Relaxed structures from a DFT study of an O vacancy holding one H in amorphous In-Zn oxide (In:Zn = 5:1)

They can include metastable forms and reference structures, such as a clean host or a free molecule. Learned potentials proposed many of the starting structures, and made any amorphous part.

A periodic cell (HIn60O101Zn12, charge +1), relaxed in r2SCAN:
174
Lattice="13.3101 0 0 0 13.3101 0 0 0 13.3101" pbc="T T T"
O 1.904 4.76 0.004
O 4.35 7.237 0.019
O 12.055 12.669 0.135
In 2.602 8.693 0.346
In 12.76 10.542 0.363
O 6.63 0.345 0.463
In 5.611 2.244 0.518
In 9.835 2.504 0.509
O 2.953 12.659 0.536
Zn 11.157 6.755 0.739
O 3.507 2.276 0.831
In 7.921 5.119 0.756
O 7.975 8.777 0.816
O 0.281 1.901 0.936
In 5.777 8.596 0.882
O 9.623 11.992 0.931
In 0.007 3.942 1.09
In 3.584 5.548 1.161
O 7.691 3.101 1.298
O 1.166 10.012 1.414
In 2.046 0.985 1.497
O 4.028 9.569 1.636
In 9.522 10.084 1.669
O 9.491 6.084 1.792
In 8.003 13.032 1.848
O 11.234 3.474 1.896
O 6.634 6.191 1.983
O 9.842 1.067 2.128
O 2.537 7.288 2.063
In 2.98 11.302 2.102
In 11.326 12.823 2.077
O 11.833 10.797 2.351
O 12.029 6.771 2.569
O 7.728 11.125 2.621
O 5.422 1.941 2.711
In 8.072 7.59 2.735
O 1.28 12.483 2.728
O 0.925 4.704 2.811
O 4.158 4.935 3.035
O 6.05 8.608 3.037
In 0.79 6.785 3.082
In 10.708 5.022 3.228
O 9.711 8.753 3.183
In 7.466 2.73 3.348
In 0.329 10.467 3.439
O 2.054 1.897 3.49
O 4.48 11.912 3.508
O 7.539 0.674 3.729
In 3.897 3.018 3.679
In 3.821 8.367 3.653
O 12.143 0.431 3.773
In 10.868 2.122 3.769
In 5.977 5.659 3.898
O 2.371 9.987 3.939
In 6.33 10.537 4.005
In 5.415 0.333 4.122
O 9.255 3.52 4.134
In 11.251 7.991 4.303
O 13.262 8.536 4.321
In 0.835 0.151 4.5
In 0.792 3.449 4.479
O 12.064 3.753 4.553
O 6.247 3.772 4.664
O 7.647 6.788 4.66
O 2.129 6.865 4.762
O 10.693 6.049 5.039
O 9.704 11.721 5.042
O 4.8 6.939 5.069
O 13.128 11.572 5.248
O 4.747 9.671 5.305
O 4.571 1.756 5.444
In 3.365 11.222 5.41
O 6.364 12.282 5.433
O 10.102 1.128 5.497
O 2.666 3.779 5.455
In 8.302 13.243 5.634
In 11.379 12.697 5.739
O 2.47 13.034 5.692
Zn 6.296 8.025 5.788
O 0.53 1.818 5.899
O 7.29 9.717 5.851
In 1.408 8.283 6.028
O 10.127 8.452 6.025
In 3.423 5.646 6.09
Zn 9.243 2.942 6.154
Zn 11.737 4.867 6.307
In 8.956 6.515 6.292
In 2.638 1.716 6.38
In 9.253 10.288 6.473
In 5.946 2.927 6.638
O 7.7 1.744 6.662
O 1.921 10.173 6.716
Zn 13.244 10.547 7.025
O 8.16 4.6 7.099
O 10.868 3.314 7.223
O 5.012 4.711 7.196
In 6.232 11.01 7.187
O 13.04 8.164 7.283
Zn 12.371 1.907 7.39
O 13.308 4.913 7.437
O 7.199 7.289 7.421
O 2.542 6.908 7.527
O 11.365 10.608 7.549
O 4.348 11.857 7.55
O 8.182 11.954 7.485
O 11.943 0.027 7.626
O 10.492 6.364 7.843
In 11.032 8.437 7.98
O 3.139 1.46 8.287
In 6.504 5.55 8.454
In 0.481 6.588 8.495
O 9.121 9.412 8.495
In 2.545 11.069 8.513
Zn 7.755 1.367 8.617
O 5.826 1.81 8.633
In 9.688 4.546 8.639
In 4.597 0.116 8.994
O 0.132 2.153 9.035
O 0.487 10.883 9.043
Zn 12.923 3.943 9.159
In 7.389 8.376 9.232
O 6.579 10.333 9.238
In 3.503 7.539 9.348
In 11.986 12.011 9.251
O 3.739 9.607 9.362
O 8.64 2.849 9.628
In 8.557 11.352 9.552
O 5.608 7.216 9.74
O 8.31 5.692 9.823
O 1.411 7.883 9.772
O 8.519 0.161 9.887
In 1.844 1.473 9.896
H 11.704 8.4 9.892
O 2.779 12.607 9.949
O 11.105 3.789 9.987
O 5.808 4.492 10.146
Zn 4.994 2.762 10.197
O 13.219 5.497 10.349
O 10.58 10.978 10.519
In 10.214 1.84 10.605
O 5.528 12.584 10.679
O 11.547 0.219 10.764
O 3.231 2.696 10.821
In 4.943 10.531 10.832
O 3.17 6.129 10.871
In 1.113 9.508 10.881
O 8.539 8.598 11.04
In 7.598 3.935 11.134
In 10.628 8.896 11.3
Zn 8.638 6.7 11.497
In 7.201 0.213 11.718
O 6.371 2.237 11.739
In 11.322 4.852 11.733
In 5.094 5.949 11.656
O 8.229 11.553 11.746
O 1.325 0.755 11.773
In 1.249 6.137 11.807
O 0.281 11.101 11.848
O 2.96 10.189 11.928
In 2.187 12.183 11.994
O 10.493 6.84 12.127
In 10.218 12.336 12.192
O 7.113 5.865 12.318
O 5.889 9.551 12.336
O 9.262 0.997 12.385
In 12.772 1.06 12.444
O 11.49 2.674 12.377
Zn 7.769 9.811 12.409
O 9.25 4.167 12.536
O 0.964 8.076 12.528
Zn 3.091 3.331 12.568
O 4.82 4.36 13.158
O 10.953 9.546 13.25
O 12.558 5.496 13.259

A periodic cell (HIn60O101Zn12, charge +1), relaxed in HSE06:
174
Lattice="13.3101 0 0 0 13.3101 0 0 0 13.3101" pbc="T T T"
O 1.926 4.766 0.034
O 4.373 7.251 0.049
O 12.037 12.683 0.128
In 2.593 8.691 0.373
In 12.739 10.563 0.37
O 6.65 0.341 0.463
In 5.628 2.224 0.523
In 9.834 2.488 0.514
O 2.905 12.64 0.521
O 3.545 2.211 0.768
In 7.928 5.102 0.768
Zn 11.155 6.71 0.76
O 7.951 8.788 0.815
O 0.333 1.926 0.872
In 5.762 8.654 0.883
O 9.616 11.99 0.944
In 0.016 3.938 1.114
In 3.611 5.565 1.169
O 7.684 3.095 1.31
O 1.14 10.006 1.407
In 2.063 0.99 1.483
O 4.007 9.586 1.639
In 9.486 10.085 1.655
O 9.497 6.055 1.805
O 11.239 3.458 1.907
In 8 13.026 1.857
O 6.668 6.151 2.021
O 9.839 1.063 2.126
O 2.543 7.293 2.096
In 2.97 11.317 2.105
In 11.313 12.825 2.07
O 11.845 10.82 2.35
O 12.043 6.75 2.589
O 7.72 11.13 2.635
O 5.41 1.94 2.722
In 8.06 7.583 2.73
O 1.284 12.504 2.715
O 0.906 4.71 2.831
O 4.172 4.919 3.026
O 6.048 8.617 3.018
In 0.797 6.784 3.109
O 9.722 8.725 3.127
In 10.716 5.005 3.242
In 7.466 2.724 3.35
In 0.324 10.466 3.434
O 2.064 1.925 3.458
O 4.49 11.92 3.494
O 7.53 0.676 3.727
In 3.904 3.022 3.694
In 3.816 8.385 3.655
O 12.139 0.437 3.754
In 10.865 2.118 3.767
In 5.977 5.655 3.914
O 2.359 10.013 3.92
In 6.318 10.543 4.008
In 5.408 0.334 4.124
O 9.258 3.505 4.127
In 11.237 7.98 4.29
O 13.24 8.548 4.326
In 0.836 0.156 4.477
In 0.803 3.445 4.482
O 12.075 3.737 4.558
O 6.267 3.773 4.663
O 7.64 6.806 4.667
O 2.101 6.875 4.8
O 10.686 6.045 5.038
O 4.786 6.933 5.055
O 9.693 11.725 5.071
O 13.13 11.604 5.228
O 4.725 9.668 5.254
O 4.577 1.767 5.444
In 3.354 11.213 5.402
O 6.363 12.292 5.43
O 10.094 1.121 5.482
O 2.671 3.784 5.46
O 2.5 13.043 5.623
In 8.295 13.25 5.635
In 11.37 12.704 5.718
Zn 6.295 8.023 5.785
O 0.558 1.806 5.879
O 7.26 9.737 5.869
O 10.116 8.461 6.002
In 3.426 5.65 6.101
In 1.366 8.279 6.056
Zn 9.247 2.942 6.159
Zn 11.742 4.862 6.313
In 8.951 6.518 6.295
In 2.649 1.697 6.368
In 9.239 10.287 6.479
In 5.952 2.931 6.632
O 7.695 1.749 6.668
O 1.922 10.164 6.714
Zn 13.261 10.638 7.023
O 8.168 4.611 7.113
O 10.867 3.316 7.236
O 5.037 4.715 7.19
In 6.244 11.046 7.199
O 13.03 8.099 7.301
Zn 12.387 1.89 7.398
O 7.196 7.287 7.429
O 13.301 4.929 7.456
O 2.568 6.89 7.549
O 11.377 10.591 7.542
O 4.348 11.844 7.548
O 8.182 11.964 7.484
O 11.944 0.008 7.602
O 10.45 6.389 7.849
In 11.037 8.443 7.953
O 3.102 1.395 8.273
In 6.515 5.553 8.467
In 0.522 6.579 8.52
O 9.123 9.42 8.484
In 2.554 11.029 8.53
Zn 7.733 1.384 8.635
O 5.794 1.8 8.629
In 9.692 4.553 8.643
In 4.584 0.1 8.995
O 0.137 2.171 9.033
O 0.492 10.947 9.016
Zn 12.915 3.96 9.166
In 7.386 8.399 9.211
O 6.596 10.349 9.236
In 11.973 12.012 9.242
In 3.529 7.553 9.354
O 3.795 9.609 9.357
O 8.658 2.843 9.645
In 8.555 11.366 9.551
O 5.629 7.217 9.742
O 1.447 7.961 9.708
O 8.312 5.657 9.838
O 8.481 0.156 9.895
In 1.838 1.483 9.885
H 11.698 8.418 9.906
O 11.102 3.824 10.008
O 2.816 12.558 9.961
Zn 4.992 2.771 10.203
O 5.815 4.497 10.156
O 13.286 5.507 10.353
O 10.563 10.995 10.5
In 10.211 1.847 10.628
O 5.535 12.591 10.674
O 11.524 0.223 10.751
O 3.214 2.704 10.806
In 4.937 10.559 10.835
O 3.194 6.171 10.887
In 1.117 9.471 10.928
O 8.536 8.585 11.022
In 7.6 3.929 11.138
In 10.615 8.904 11.292
Zn 8.638 6.691 11.491
In 7.202 0.208 11.719
O 1.276 0.701 11.702
In 5.109 5.951 11.671
O 8.236 11.553 11.749
O 6.38 2.239 11.75
In 11.295 4.842 11.762
In 1.29 6.096 11.826
O 2.949 10.177 11.926
O 0.274 11.06 11.854
In 2.168 12.163 11.978
O 10.493 6.837 12.141
In 10.208 12.331 12.19
O 7.125 5.842 12.333
O 5.872 9.598 12.346
O 9.262 0.987 12.389
In 12.765 1.056 12.43
O 11.471 2.65 12.374
Zn 7.756 9.8 12.38
O 1.011 8.024 12.53
Zn 3.111 3.336 12.569
O 9.246 4.146 12.553
O 4.811 4.376 13.16
O 10.929 9.605 13.215
O 12.547 5.452 13.267

A periodic cell (HIn60O101Zn12, charge -1), relaxed in r2SCAN:
174
Lattice="13.3101 0 0 0 13.3101 0 0 0 13.3101" pbc="T T T"
O 2.023 4.737 0.105
O 4.422 7.27 0.066
O 12.047 12.646 0.13
In 2.647 8.725 0.266
O 10.986 9.195 0.273
O 6.654 0.305 0.472
In 9.834 2.43 0.533
In 12.748 10.442 0.461
O 2.929 12.678 0.492
In 5.657 2.193 0.554
O 3.58 2.2 0.748
O 0.388 1.885 0.8
In 7.883 5.075 0.786
Zn 11.017 7.143 0.788
In 5.803 8.727 0.831
O 7.988 8.739 0.802
O 9.652 11.948 0.94
In 0.064 3.901 1.079
In 3.674 5.595 1.213
O 7.67 3.05 1.33
In 2.105 0.993 1.511
O 1.227 9.995 1.484
O 4.035 9.6 1.669
In 9.481 10.059 1.72
O 9.444 6.086 1.788
O 11.27 3.432 1.861
In 8.021 13.007 1.863
O 6.592 6.094 2.041
O 2.591 7.303 2.137
In 3.025 11.351 2.06
In 11.34 12.809 2.091
O 9.844 1.036 2.155
O 11.871 10.815 2.409
O 12.017 6.741 2.483
O 7.704 11.095 2.589
In 8.012 7.544 2.729
O 5.379 1.884 2.764
O 0.881 4.683 2.813
O 1.348 12.469 2.758
O 6.075 8.621 2.988
O 4.103 4.892 3.087
In 10.739 5.008 3.144
In 0.79 6.763 3.06
O 9.637 8.717 3.226
In 7.454 2.7 3.38
O 2.042 1.942 3.459
In 0.382 10.505 3.462
O 4.492 11.846 3.527
In 3.902 8.437 3.581
O 12.211 0.464 3.725
O 7.523 0.65 3.726
In 10.907 2.11 3.79
In 3.91 2.991 3.775
In 5.886 5.652 3.952
In 6.359 10.535 4.035
O 9.263 3.477 4.13
In 5.365 0.293 4.201
O 13.221 8.536 4.182
O 2.326 9.81 4.186
In 11.234 7.966 4.26
In 0.862 0.172 4.515
In 0.799 3.501 4.536
O 12.059 3.771 4.57
O 6.244 3.768 4.67
O 7.51 6.823 4.678
O 10.58 6.048 4.921
O 1.807 6.614 4.94
O 9.724 11.72 4.952
O 4.659 6.953 5.051
O 4.789 9.631 5.281
O 13.204 11.601 5.275
O 6.416 12.26 5.42
O 10.147 1.09 5.492
O 4.628 1.778 5.536
O 2.671 3.732 5.528
O 2.635 13.101 5.509
In 3.398 11.191 5.605
In 8.338 13.225 5.605
Zn 6.164 8.074 5.85
In 1.431 8.424 5.802
In 11.397 12.615 5.835
O 0.576 1.832 5.924
O 7.312 9.712 5.869
O 10.135 8.425 5.991
Zn 9.287 2.858 6.148
In 3.332 5.65 6.151
In 8.822 6.456 6.219
Zn 11.657 4.982 6.299
In 2.683 1.681 6.438
In 9.293 10.288 6.427
O 7.731 1.71 6.676
In 6.042 2.997 6.68
O 1.942 10.177 6.837
O 7.977 4.526 7.134
O 13.057 8.35 7.123
Zn 13.198 10.471 7.095
O 10.848 3.349 7.218
O 4.972 4.729 7.208
In 6.318 11.024 7.239
Zn 12.396 2.028 7.385
O 13.236 5.184 7.387
O 7.125 7.298 7.433
O 11.271 10.852 7.366
O 4.436 11.81 7.465
O 8.258 11.979 7.465
O 11.961 0.183 7.637
O 10.35 6.2 7.628
O 2.657 6.945 7.635
In 10.974 8.263 7.905
O 2.95 1.198 8.365
In 0.635 6.868 8.41
O 9.149 9.379 8.42
In 6.447 5.568 8.501
Zn 7.706 1.307 8.632
O 5.755 1.732 8.616
In 9.612 4.501 8.626
In 2.36 10.496 8.851
O 0.099 2.467 9.012
In 4.51 13.267 8.978
Zn 12.851 4.269 9.105
O 0.276 10.896 9.07
In 7.427 8.401 9.244
O 4.157 9.522 9.21
In 11.91 12.111 9.185
O 6.72 10.384 9.283
In 3.584 7.583 9.468
H 11.575 7.866 9.505
In 8.644 11.348 9.54
O 8.625 2.829 9.644
O 1.563 8.476 9.562
O 8.306 5.676 9.841
O 8.588 0.168 9.88
In 1.746 1.754 9.91
O 5.712 7.177 9.856
O 11.092 3.931 10.028
O 3.054 12.073 10.03
Zn 5.03 2.673 10.205
O 5.774 4.456 10.175
O 0.153 5.793 10.171
O 10.591 11.016 10.492
In 10.221 1.861 10.607
O 5.624 12.643 10.652
O 11.553 0.259 10.75
O 3.239 2.818 10.806
In 4.946 10.611 10.85
O 3.161 6.221 10.965
O 8.719 8.607 11.013
In 0.238 9.22 10.952
In 7.579 3.937 11.145
In 10.839 8.822 11.354
O 1.289 0.57 11.512
Zn 8.636 6.73 11.495
In 7.236 0.201 11.716
In 5.12 5.962 11.698
O 6.385 2.226 11.759
O 8.278 11.563 11.768
In 11.181 4.782 11.893
In 1.227 6.023 11.921
O 0.366 11.002 12.019
In 2.203 12.013 11.966
O 3.194 10.146 12.07
O 10.461 6.762 12.204
In 10.234 12.356 12.181
O 7.15 5.852 12.335
O 6.011 9.559 12.265
O 9.249 0.979 12.39
In 12.827 0.991 12.395
O 11.47 2.594 12.371
Zn 7.885 9.782 12.361
Zn 3.197 3.372 12.592
O 9.207 4.079 12.592
O 0.995 7.971 12.589
O 12.729 5.357 13.086
O 4.893 4.382 13.208

A periodic cell (HIn60O101Zn12, charge -1), relaxed in HSE06:
174
Lattice="13.3101 0 0 0 13.3101 0 0 0 13.3101" pbc="T T T"
O 2.059 4.749 0.127
O 4.436 7.287 0.091
O 12.036 12.655 0.102
In 2.638 8.737 0.286
O 10.964 9.219 0.287
O 6.669 0.307 0.476
In 9.827 2.426 0.532
In 12.734 10.454 0.468
O 2.861 12.68 0.475
In 5.677 2.185 0.563
O 0.433 1.911 0.734
O 3.616 2.158 0.725
In 7.874 5.074 0.797
Zn 10.941 7.189 0.838
In 5.787 8.763 0.841
O 7.965 8.761 0.813
O 9.655 11.952 0.948
In 0.081 3.903 1.081
In 3.692 5.615 1.218
O 7.663 3.06 1.345
In 2.111 1.008 1.503
O 1.214 10.005 1.48
O 4.017 9.612 1.691
In 9.446 10.075 1.722
O 11.273 3.441 1.849
O 9.426 6.075 1.807
In 8.029 13.012 1.863
In 3.039 11.378 2.044
O 9.848 1.039 2.139
O 6.604 6.088 2.065
In 11.35 12.828 2.064
O 2.593 7.308 2.164
O 11.895 10.856 2.4
O 12.021 6.722 2.484
O 7.71 11.115 2.611
In 7.995 7.55 2.731
O 5.385 1.895 2.779
O 0.861 4.686 2.821
O 1.384 12.468 2.778
O 6.072 8.641 2.984
O 4.118 4.88 3.075
In 10.749 5 3.141
In 0.795 6.76 3.075
O 9.658 8.687 3.171
O 2.058 1.958 3.436
In 7.464 2.701 3.386
In 0.388 10.522 3.45
O 4.515 11.872 3.499
O 12.269 0.527 3.624
In 3.895 8.456 3.589
O 7.532 0.657 3.719
In 10.926 2.105 3.772
In 3.913 2.995 3.777
In 5.878 5.654 3.958
In 6.348 10.553 4.035
O 9.281 3.447 4.127
O 13.199 8.546 4.149
In 5.375 0.304 4.2
O 2.31 9.816 4.203
In 11.224 7.952 4.254
In 0.859 0.167 4.515
In 0.807 3.482 4.524
O 12.072 3.759 4.565
O 6.279 3.783 4.67
O 7.5 6.832 4.678
O 10.561 6.042 4.906
O 1.805 6.647 4.961
O 4.651 6.956 5.043
O 9.721 11.704 4.983
O 4.779 9.651 5.253
O 13.187 11.628 5.259
O 6.427 12.274 5.409
O 10.173 1.052 5.455
O 4.634 1.794 5.527
O 2.667 3.743 5.522
O 2.641 13.099 5.499
In 3.393 11.193 5.63
In 8.347 13.213 5.589
Zn 6.167 8.082 5.842
In 1.395 8.466 5.766
O 0.605 1.822 5.91
O 7.302 9.729 5.875
In 11.383 12.586 5.884
O 10.15 8.428 5.982
Zn 9.322 2.804 6.137
In 3.327 5.66 6.164
In 8.79 6.423 6.212
Zn 11.639 4.969 6.293
In 2.7 1.672 6.432
In 9.295 10.272 6.448
O 7.741 1.7 6.666
In 6.065 3.012 6.67
O 1.959 10.173 6.852
O 13.068 8.373 7.102
Zn 13.188 10.476 7.117
O 10.84 3.339 7.224
O 7.942 4.52 7.162
O 4.981 4.729 7.199
In 6.344 11.052 7.238
Zn 12.423 2.025 7.405
O 13.196 5.228 7.392
O 7.12 7.292 7.434
O 11.26 10.885 7.365
O 4.473 11.823 7.457
O 8.27 11.975 7.468
O 10.296 6.177 7.607
O 11.944 0.195 7.654
O 2.673 6.901 7.687
In 10.965 8.208 7.891
O 2.942 1.18 8.357
In 0.639 6.891 8.393
O 9.172 9.347 8.42
In 6.44 5.569 8.51
Zn 7.688 1.311 8.635
O 5.738 1.724 8.611
In 9.603 4.482 8.627
In 2.324 10.471 8.879
O 0.139 2.514 8.999
O 0.274 10.95 9.042
In 4.495 13.252 8.981
Zn 12.852 4.305 9.117
In 7.431 8.406 9.226
In 11.903 12.12 9.195
O 4.129 9.52 9.257
O 6.736 10.376 9.267
H 11.68 7.767 9.412
In 3.585 7.579 9.486
In 8.634 11.356 9.548
O 1.545 8.489 9.578
O 8.633 2.818 9.658
O 8.537 0.158 9.892
In 1.751 1.758 9.901
O 8.308 5.644 9.851
O 5.727 7.18 9.855
O 11.086 3.957 10.04
O 3.053 12.044 10.037
Zn 5.028 2.681 10.203
O 5.781 4.461 10.185
O 0.232 5.81 10.151
O 10.566 11.048 10.485
In 10.204 1.865 10.631
O 11.527 0.276 10.741
O 5.606 12.635 10.652
O 3.235 2.792 10.821
In 4.91 10.622 10.873
O 3.199 6.234 10.988
O 8.723 8.591 11.01
In 0.209 9.127 11
In 7.576 3.928 11.148
O 1.232 0.529 11.442
In 10.832 8.809 11.378
Zn 8.645 6.711 11.486
In 7.218 0.191 11.715
In 5.14 5.967 11.714
O 6.39 2.225 11.77
O 8.271 11.563 11.779
In 11.16 4.77 11.915
In 1.264 5.989 11.915
O 0.357 10.934 12.019
In 2.158 11.997 11.952
O 3.193 10.17 12.122
O 10.455 6.744 12.244
In 10.214 12.366 12.175
O 7.159 5.84 12.345
O 5.989 9.598 12.287
Zn 7.865 9.771 12.338
O 9.234 0.976 12.394
In 12.816 0.997 12.376
O 11.443 2.573 12.369
Zn 3.224 3.376 12.608
O 9.194 4.066 12.603
O 1.038 7.925 12.599
O 12.784 5.265 13.007
O 4.902 4.399 13.219

A periodic cell (In60O102Zn12), relaxed in r2SCAN:
174
Lattice="13.3101 0 0 0 13.3101 0 0 0 13.3101" pbc="T T T"
O 4.398 7.244 0.043
O 1.955 4.727 0.067
O 11.025 9.236 0.101
O 12.087 12.657 0.146
In 2.595 8.688 0.228
In 12.749 10.454 0.423
O 6.671 0.311 0.479
In 5.655 2.196 0.547
In 9.85 2.445 0.532
O 2.825 12.604 0.453
O 3.572 2.145 0.738
Zn 11.138 6.981 0.722
O 0.405 1.912 0.769
In 7.916 5.074 0.792
In 5.779 8.676 0.846
O 7.982 8.755 0.792
O 9.667 11.939 0.932
In 0.016 3.92 1.071
In 3.635 5.571 1.204
O 7.682 3.051 1.323
O 1.194 9.969 1.435
In 2.082 0.954 1.491
O 3.996 9.552 1.643
In 9.506 10.043 1.69
O 9.476 6.078 1.79
O 11.265 3.439 1.876
In 8.037 13.005 1.867
O 6.624 6.103 2.043
O 2.542 7.28 2.064
In 2.998 11.304 2.051
In 11.347 12.796 2.093
O 9.855 1.03 2.151
O 11.847 10.777 2.377
O 12.019 6.747 2.51
O 7.75 11.099 2.619
O 5.393 1.894 2.747
In 8.039 7.548 2.736
O 1.313 12.437 2.743
O 0.899 4.667 2.797
O 6.08 8.619 2.984
O 4.142 4.89 3.072
In 0.781 6.748 3.056
In 10.726 5.016 3.188
O 9.674 8.717 3.202
O 2.036 1.911 3.441
In 7.463 2.7 3.373
In 0.362 10.477 3.447
O 4.494 11.851 3.49
In 3.89 8.405 3.569
O 12.184 0.442 3.746
O 7.536 0.65 3.736
In 3.898 2.983 3.74
In 10.893 2.109 3.802
In 5.949 5.637 3.96
In 6.378 10.527 4.035
O 9.267 3.496 4.121
O 2.339 9.836 4.093
In 5.384 0.289 4.16
O 13.238 8.527 4.21
In 11.244 7.987 4.296
In 0.849 0.152 4.497
In 0.798 3.472 4.511
O 12.064 3.769 4.558
O 6.257 3.746 4.682
O 7.58 6.827 4.699
O 1.905 6.649 4.862
O 10.635 6.062 4.99
O 4.706 6.941 5.029
O 9.732 11.728 5.017
O 4.793 9.626 5.251
O 13.175 11.582 5.269
O 6.398 12.268 5.433
O 10.144 1.126 5.528
O 4.599 1.743 5.503
O 2.675 3.714 5.502
In 3.412 11.192 5.506
O 2.602 13.075 5.508
In 8.336 13.25 5.634
Zn 6.204 8.057 5.826
In 1.446 8.377 5.824
In 11.4 12.645 5.835
O 0.556 1.81 5.908
O 7.312 9.72 5.896
O 10.17 8.47 6.036
In 3.376 5.622 6.108
Zn 9.262 2.961 6.164
Zn 11.727 4.993 6.3
In 8.924 6.575 6.3
In 2.659 1.656 6.42
In 9.288 10.297 6.482
O 7.728 1.753 6.682
In 5.976 2.93 6.666
O 1.968 10.166 6.747
O 8.143 4.622 7.111
Zn 13.268 10.509 7.076
O 10.882 3.395 7.213
O 5.028 4.714 7.186
O 13.089 8.326 7.154
In 6.291 11.034 7.242
Zn 12.358 1.994 7.372
O 13.307 5.151 7.368
O 7.142 7.317 7.443
O 11.333 10.754 7.48
O 4.369 11.774 7.482
O 8.25 11.99 7.476
O 2.685 6.901 7.575
O 11.944 0.135 7.664
O 10.455 6.388 7.804
In 11.095 8.448 8.015
O 2.963 1.179 8.345
In 0.658 6.83 8.428
In 6.512 5.545 8.481
O 9.178 9.395 8.512
Zn 7.732 1.344 8.637
O 5.763 1.729 8.615
In 9.693 4.583 8.642
In 2.548 10.553 8.695
O 0.086 2.397 8.995
O 0.438 10.961 9.034
In 4.537 13.28 8.982
Zn 12.893 4.211 9.069
In 7.364 8.441 9.231
O 4.258 9.499 9.197
In 11.975 12.058 9.234
O 6.723 10.435 9.281
In 3.642 7.55 9.401
O 1.701 8.462 9.393
O 8.661 2.853 9.621
In 8.643 11.376 9.557
O 5.725 7.137 9.847
O 8.614 0.189 9.88
In 1.749 1.727 9.887
O 8.31 5.653 9.858
O 11.135 3.914 10.02
O 11.999 8.418 9.952
O 5.783 4.437 10.148
O 3.121 12.046 10.054
Zn 5.027 2.669 10.216
O 0.195 5.698 10.161
In 10.235 1.859 10.59
O 10.616 10.972 10.577
In 0.454 9.29 10.735
O 5.652 12.663 10.651
O 11.552 0.238 10.755
O 3.231 2.773 10.813
O 3.147 6.24 10.945
In 4.89 10.65 10.865
In 7.593 3.922 11.133
O 8.503 8.602 11.06
In 10.575 8.858 11.358
O 1.245 0.516 11.459
Zn 8.55 6.718 11.506
In 7.251 0.217 11.724
In 5.088 5.913 11.68
O 6.391 2.229 11.76
O 8.289 11.585 11.768
In 11.177 4.816 11.852
In 1.212 6.044 11.9
O 0.189 10.96 11.883
In 2.099 11.964 11.917
O 3.037 10.077 11.974
O 10.398 6.79 12.171
In 10.254 12.368 12.198
O 9.274 0.993 12.391
In 12.824 1.013 12.388
O 11.493 2.624 12.367
O 7.105 5.796 12.352
O 5.902 9.696 12.368
Zn 7.776 9.863 12.405
O 0.901 8.027 12.455
Zn 3.145 3.331 12.601
O 9.225 4.091 12.581
O 4.829 4.351 13.199
O 12.62 5.465 13.166
